Relaxed structures: I4/mmm OsAl2(110) on Fd-3m Ge(111)

3 cells of OsAl2(110) on 4 of Ge(111), with [3-31] along [10-1]; the film is strained by +3.7% and −3.4% in the plane and +0.6% along its normal. The learned potential PET-MAD placed the film on the substrate, for up to three pairs of terminations. DFT then relaxed up to 6 Å on each side of the interface, with the rest of the substrate held and the rest of the film rigid, and the same atoms of each slab alone.

The interface (60 Al, 56 Ge, 4 H and 30 Os atoms), relaxed in r2SCAN+rVV10:
150
Lattice="8.0016 0 0 -4.0008 6.9296 0 0 0 60.48" pbc="T T F"
H 2.011 1.156 7.9
H 6.012 1.156 7.9
H 0.01 4.621 7.9
H 4.011 4.621 7.9
Ge 2.009 1.157 9.442
Ge 6.01 1.157 9.442
Ge 0.009 4.622 9.442
Ge 4.01 4.622 9.442
Ge 0.008 2.312 10.221
Ge 4.009 2.312 10.221
Ge -1.992 5.776 10.221
Ge 2.008 5.776 10.221
Ge 0.007 2.311 12.666
Ge 4.008 2.311 12.666
Ge -1.993 5.775 12.666
Ge 2.008 5.775 12.666
Ge 0.007 0.001 13.488
Ge 4.008 0.001 13.488
Ge -1.993 3.465 13.488
Ge 2.007 3.465 13.488
Ge 0 0 15.937
Ge 4.001 0 15.937
Ge -2 3.465 15.937
Ge 2 3.465 15.937
Ge 2 1.155 16.754
Ge 6.001 1.155 16.754
Ge 0 4.62 16.754
Ge 4.001 4.62 16.754
Ge 2 1.155 19.204
Ge 6.001 1.155 19.204
Ge 0 4.62 19.204
Ge 4.001 4.62 19.204
Ge 0 2.31 20.02
Ge 4.001 2.31 20.02
Ge -2 5.775 20.02
Ge 2 5.775 20.02
Ge 0 2.31 22.47
Ge 4.001 2.31 22.47
Ge -2 5.775 22.47
Ge 2 5.775 22.47
Ge 0 0 23.287
Ge 4.001 0 23.287
Ge -2 3.465 23.287
Ge 2 3.465 23.287
Ge 3.938 0.059 25.743
Ge 2.015 3.386 25.737
Ge -1.959 3.495 25.726
Ge 0.002 0.003 25.788
Ge 5.97 1.184 26.509
Ge 3.999 4.584 26.499
Ge 0.074 4.667 26.467
Ge 1.968 1.143 26.807
Ge 5.824 1.222 28.932
Ge 3.924 4.428 28.917
Ge 0.26 4.791 28.878
Ge 1.491 0.859 29.933
Ge 3.713 2.13 29.88
Ge -0.479 2.727 29.991
Ge -1.933 5.143 29.966
Ge 2.285 5.95 29.96
Al 5.482 1.626 32.249
Os 2.846 1.657 32.231
Os -1.189 3.947 32.229
Al 1.476 3.959 32.241
Al 0.164 6.248 32.24
Al 0.144 1.589 32.291
Al 4.144 3.959 32.254
Al -2.563 6.268 32.291
Os 2.8 6.251 32.36
Os 0.814 0.481 34.524
Al 3.455 0.497 34.493
Al 6.144 0.459 34.524
Al -0.544 2.812 34.513
Al 2.15 2.763 34.493
Os 4.807 2.787 34.503
Al -1.845 5.073 34.515
Os 0.786 5.086 34.509
Al 3.457 5.11 34.522
Os 2.81 1.635 36.745
Os -1.196 3.941 36.75
Al 1.462 3.962 36.744
Al 0.153 6.235 36.744
Al 0.153 1.616 36.751
Al 5.461 1.653 36.752
Al 4.154 3.922 36.751
Al -2.538 6.272 36.753
Os 2.807 6.253 36.754
Os 0.806 0.478 38.99
Al 3.45 0.491 38.989
Al 6.166 0.464 38.99
Al -0.551 2.801 38.989
Al 2.165 2.774 38.99
Os 4.806 2.788 38.99
Al -1.836 5.084 38.99
Os 0.806 5.098 38.99
Al 3.45 5.111 38.989
Al 0.165 1.619 41.229
Os 2.806 1.633 41.229
Al 5.45 1.646 41.229
Os -1.195 3.943 41.229
Al 4.166 3.929 41.229
Al 1.45 3.956 41.229
Al 0.165 6.239 41.229
Al -2.551 6.266 41.229
Os 2.806 6.253 41.229
Os 0.806 0.478 43.469
Al 3.45 0.491 43.468
Al 6.166 0.464 43.468
Al -0.551 2.801 43.468
Al 2.165 2.774 43.468
Os 4.806 2.788 43.469
Al -1.836 5.084 43.468
Os 0.806 5.098 43.469
Al 3.45 5.111 43.468
Al 0.165 1.619 45.708
Os 2.806 1.633 45.708
Al 5.45 1.646 45.707
Os -1.195 3.943 45.708
Al 4.166 3.929 45.708
Al 1.45 3.956 45.707
Al 0.165 6.239 45.708
Al -2.551 6.266 45.707
Os 2.806 6.253 45.708
Os 0.806 0.478 47.947
Al 3.45 0.491 47.946
Al 6.166 0.464 47.947
Al -0.551 2.801 47.946
Al 2.165 2.774 47.947
Os 4.806 2.788 47.947
Al -1.836 5.084 47.947
Os 0.806 5.098 47.947
Al 3.45 5.111 47.946
Os 2.807 1.632 50.15
Os -1.194 3.942 50.15
Os 2.807 6.252 50.15
Al 0.157 1.603 50.231
Al 5.456 1.66 50.23
Al 4.157 3.913 50.231
Al 1.455 3.97 50.23
Al 0.157 6.223 50.231
Al -2.546 6.28 50.23
Os 0.808 0.475 52.362
Os 4.809 2.785 52.362
Os 0.809 5.095 52.362
Al 6.153 0.454 52.548
Al 2.152 2.764 52.548
Al -1.849 5.073 52.548
Al 3.458 0.5 52.552
Al -0.543 2.81 52.552
Al 3.458 5.12 52.552

The strained slab of I4/mmm OsAl2(110) alone (60 Al and 30 Os atoms), relaxed in r2SCAN+rVV10:
90
Lattice="8.0016 0 0 -4.0008 6.9296 0 0 0 33.6" pbc="T T F"
Al 0.167 1.62 6.682
Al 5.464 1.659 6.682
Al 4.167 3.93 6.682
Al 1.464 3.969 6.682
Al 0.166 6.24 6.682
Al -2.537 6.279 6.682
Os 2.816 1.64 6.829
Os -1.185 3.95 6.829
Os 2.816 6.259 6.829
Os 0.815 0.485 9.001
Al 3.468 0.507 8.97
Al 6.164 0.463 8.97
Al -0.533 2.817 8.97
Al 2.163 2.773 8.97
Os 4.816 2.795 9.001
Al -1.838 5.082 8.97
Os 0.815 5.105 9.001
Al 3.468 5.127 8.97
Al 0.162 1.622 11.21
Os 2.815 1.64 11.216
Al 5.469 1.658 11.21
Al 4.162 3.932 11.21
Os -1.186 3.95 11.216
Al 1.468 3.968 11.21
Al 0.162 6.242 11.21
Al -2.533 6.278 11.21
Os 2.815 6.26 11.216
Os 0.814 0.486 13.45
Al 3.459 0.499 13.449
Al 6.175 0.472 13.449
Al -0.542 2.809 13.449
Al 2.174 2.782 13.449
Os 4.815 2.796 13.45
Al -1.827 5.091 13.449
Os 0.814 5.105 13.45
Al 3.459 5.119 13.449
Al 0.173 1.627 15.689
Os 2.815 1.641 15.689
Al 5.459 1.654 15.688
Al 4.174 3.937 15.689
Os -1.186 3.95 15.689
Al 1.458 3.964 15.688
Al 0.174 6.246 15.689
Al -2.542 6.273 15.688
Os 2.815 6.26 15.689
Os 0.814 0.486 17.928
Al 3.459 0.499 17.928
Al 6.175 0.472 17.928
Al -0.542 2.809 17.928
Al 2.174 2.782 17.928
Os 4.815 2.796 17.928
Al -1.827 5.091 17.928
Os 0.814 5.105 17.928
Al 3.459 5.119 17.928
Al 0.173 1.627 20.167
Os 2.815 1.641 20.168
Al 5.459 1.654 20.167
Al 4.174 3.937 20.167
Os -1.186 3.95 20.168
Al 1.458 3.964 20.167
Al 0.174 6.246 20.167
Al -2.542 6.273 20.167
Os 2.815 6.26 20.168
Os 0.814 0.486 22.407
Al 3.459 0.499 22.406
Al 6.175 0.472 22.407
Al -0.542 2.809 22.406
Al 2.174 2.782 22.407
Os 4.815 2.796 22.407
Al -1.827 5.091 22.407
Os 0.814 5.105 22.407
Al 3.459 5.119 22.406
Os 2.815 1.64 24.61
Os -1.185 3.95 24.61
Os 2.815 6.26 24.61
Al 0.165 1.61 24.691
Al 5.465 1.668 24.689
Al 4.166 3.92 24.691
Al 1.464 3.978 24.689
Al 0.165 6.23 24.691
Al -2.537 6.287 24.689
Os 0.817 0.483 26.822
Os 4.818 2.793 26.822
Os 0.817 5.103 26.822
Al 3.467 0.508 27.012
Al 6.162 0.461 27.008
Al -0.534 2.818 27.012
Al 2.161 2.771 27.008
Al -1.84 5.081 27.008
Al 3.467 5.128 27.012
